Relaxed point defects in DyZnAsO (P4/nmm)

Each is one defect in a periodic cell, named by the atoms that it adds and removes. Nearby atoms may have rearranged, and its site needn't be the most stable one. Unless it was free, the lattice is the bulk crystal's, which may come from another functional.

One interstitial H atom (As16Dy16HO16Zn16, charge +1), loosely relaxed in r2SCAN:
65
Lattice="-7.8554 -7.8554 0 7.8554 -7.8554 0 0 -7.8554 8.8619" pbc="T T T"
Zn -2.957 -8.866 0.008
Zn 4.91 -8.851 0.001
Zn -6.872 -8.835 0.002
Zn 0.94 -8.827 0.028
Zn -2.961 -4.854 0.009
Zn 0.939 -4.891 0.029
Zn 3.076 -6.858 0.208
Zn -1.164 -6.862 0.31
As -0.987 -12.739 1.576
As 2.942 -12.749 1.593
As -0.987 -8.887 1.64
As -4.91 -8.827 1.595
As 2.911 -8.848 1.604
As 6.866 -8.838 1.583
As 2.913 -4.871 1.603
As -0.988 -4.839 1.642
Dy -2.943 -14.716 3.336
Dy 0.994 -14.717 3.328
Dy -6.875 -10.788 3.342
Dy -2.934 -10.794 3.331
Dy 0.979 -10.79 3.341
Dy 4.921 -10.785 3.332
Dy -2.955 -6.861 3.365
Dy 0.983 -6.861 3.374
O -0.983 -18.643 4.424
O 0.99 -16.675 4.423
O -4.904 -14.717 4.439
O -0.982 -14.716 4.386
O 2.94 -14.717 4.447
O -2.95 -12.758 4.415
O 0.989 -12.758 4.424
O -6.872 -12.75 4.439
O 4.912 -12.745 4.424
O -4.906 -10.8 4.405
O -0.983 -10.791 4.424
O 2.949 -10.78 4.404
O -2.942 -8.833 4.423
O 0.984 -8.829 4.438
O 4.906 -8.82 4.414
O -0.99 -6.862 4.44
Dy -0.989 -16.678 5.482
Dy 2.959 -16.716 5.482
Dy -0.99 -12.755 5.483
Dy -4.91 -12.749 5.509
Dy 2.959 -12.719 5.483
Dy 6.874 -12.744 5.511
Dy -0.981 -8.835 5.512
Dy 2.945 -8.83 5.509
H 2.348 -14.719 7.061
As -2.953 -18.642 7.23
As 0.997 -18.626 7.238
As -2.953 -10.791 7.235
As 0.991 -10.81 7.241
As -6.86 -14.722 7.253
As -2.833 -14.717 7.3
As 0.757 -14.715 7.285
As 4.872 -14.717 7.274
Zn -0.976 -18.653 8.794
Zn 2.94 -18.644 8.827
Zn -4.895 -14.719 8.849
Zn -0.98 -10.778 8.805
Zn 2.942 -10.783 8.824
Zn -0.971 -22.576 8.857
Zn -2.944 -20.577 8.857
Zn 0.985 -20.605 8.856

One interstitial H atom (As16Dy16HO16Zn16, charge -1), loosely relaxed in r2SCAN:
65
Lattice="-7.8554 -7.8554 0 7.8554 -7.8554 0 0 -7.8554 8.8619" pbc="T T T"
Zn -0.905 -14.727 0.132
Zn 0.982 -12.791 0.13
Zn -6.872 -8.815 0.108
Zn -4.976 -6.869 0.131
H 0.981 -14.723 1.271
As -1.06 -12.672 1.616
As 3.026 -12.669 1.612
As -4.835 -8.928 1.61
As 6.803 -8.929 1.613
As -0.974 -8.815 1.578
As 2.938 -8.817 1.579
As -0.979 -4.922 1.574
As 2.94 -4.92 1.575
Dy -2.944 -14.728 3.333
Dy 0.989 -14.732 3.327
Dy -6.867 -10.803 3.333
Dy -2.94 -10.801 3.342
Dy 0.988 -10.802 3.334
Dy 4.918 -10.802 3.342
Dy -2.938 -6.873 3.33
Dy 0.988 -6.874 3.324
O 0.987 -16.714 4.423
O -1 -14.731 4.414
O 2.968 -14.729 4.421
O -2.952 -12.768 4.429
O 4.922 -12.769 4.428
O 0.986 -12.749 4.421
O -4.913 -10.811 4.427
O -0.978 -10.795 4.427
O 2.944 -10.793 4.426
O 6.879 -10.809 4.428
O -2.934 -8.833 4.426
O 0.986 -8.833 4.414
O 4.906 -8.834 4.427
O -0.976 -6.874 4.411
O 2.942 -6.874 4.413
O 0.985 -4.916 4.414
Dy -0.978 -16.69 5.5
Dy 2.945 -16.691 5.499
Dy -4.918 -12.773 5.517
Dy -0.98 -12.77 5.498
Dy 2.944 -12.767 5.499
Dy 6.88 -12.773 5.516
Dy -0.976 -8.83 5.515
Dy 2.939 -8.831 5.516
As -2.94 -18.651 7.208
As 0.987 -14.73 7.228
As -2.945 -10.792 7.206
As 0.985 -18.669 7.263
As -6.867 -14.728 7.267
As -2.977 -14.729 7.265
As 4.953 -14.727 7.27
As 0.984 -10.797 7.258
Zn -0.989 -18.635 8.818
Zn 2.96 -18.633 8.814
Zn -2.942 -16.691 8.841
Zn 4.909 -16.692 8.845
Zn -0.983 -14.723 8.82
Zn 2.956 -14.724 8.82
Zn -2.945 -12.752 8.831
Zn 4.91 -12.752 8.836
Zn -0.994 -10.815 8.81
Zn 2.965 -10.816 8.81
Zn 0.982 -16.685 8.853
Zn 0.982 -12.766 8.857

One interstitial H atom (As16Dy16HO16Zn16, atomic moments summing to 0.6 μB), loosely relaxed in r2SCAN:
65
Lattice="-7.8554 -7.8554 0 7.8554 -7.8554 0 0 -7.8554 8.8619" pbc="T T T"
Zn -0.987 -6.833 0.003
Zn 0.982 -8.823 0.141
Zn 0.98 -4.757 0.198
As -0.989 -12.739 1.581
As 2.954 -12.743 1.582
As -4.888 -8.807 1.559
As -1.016 -8.81 1.61
As 2.977 -8.811 1.615
As 6.854 -8.806 1.566
As -1.044 -4.881 1.625
As 3.006 -4.883 1.618
Dy -2.929 -14.722 3.347
Dy 0.985 -14.704 3.277
Dy -6.871 -10.83 3.273
Dy -2.93 -10.8 3.332
Dy 0.984 -10.783 3.339
Dy 4.903 -10.805 3.335
Dy -2.95 -6.867 3.349
Dy 0.984 -6.873 3.347
O 0.985 -16.71 4.26
O -4.905 -14.719 4.426
O -0.951 -14.72 4.416
O 2.917 -14.721 4.414
O -2.928 -12.756 4.433
O 4.898 -12.76 4.441
O 0.984 -12.749 4.396
O -4.914 -10.811 4.389
O -0.975 -10.789 4.428
O 2.939 -10.793 4.429
O 6.881 -10.813 4.39
O -2.947 -8.833 4.422
O 0.986 -8.824 4.438
O 4.916 -8.834 4.415
O -0.984 -6.865 4.428
O 0.985 -4.908 4.418
Dy -0.937 -16.714 5.447
Dy 2.894 -16.714 5.445
Dy -4.908 -12.757 5.502
Dy -0.966 -12.759 5.51
Dy 2.925 -12.761 5.51
Dy 6.871 -12.758 5.505
Dy -0.994 -8.827 5.512
Dy 2.956 -8.828 5.509
H 0.973 -16.083 6.524
As -2.927 -18.636 7.227
As -6.87 -14.694 7.244
As -2.925 -14.706 7.229
As 4.894 -14.711 7.234
As -2.957 -10.779 7.231
As 0.987 -18.599 7.276
As 0.981 -14.583 7.341
As 0.982 -10.797 7.285
Zn -4.875 -18.624 8.828
Zn -0.985 -18.626 8.838
Zn 2.954 -18.625 8.84
Zn -2.941 -16.659 8.822
Zn 4.906 -16.661 8.828
Zn -4.899 -14.698 8.816
Zn 6.87 -14.699 8.817
Zn -2.953 -12.738 8.821
Zn 4.919 -12.741 8.819
Zn -1.011 -10.766 8.838
Zn 0.984 -20.587 8.852
Zn -6.874 -16.659 8.855
Zn 2.952 -14.696 8.859
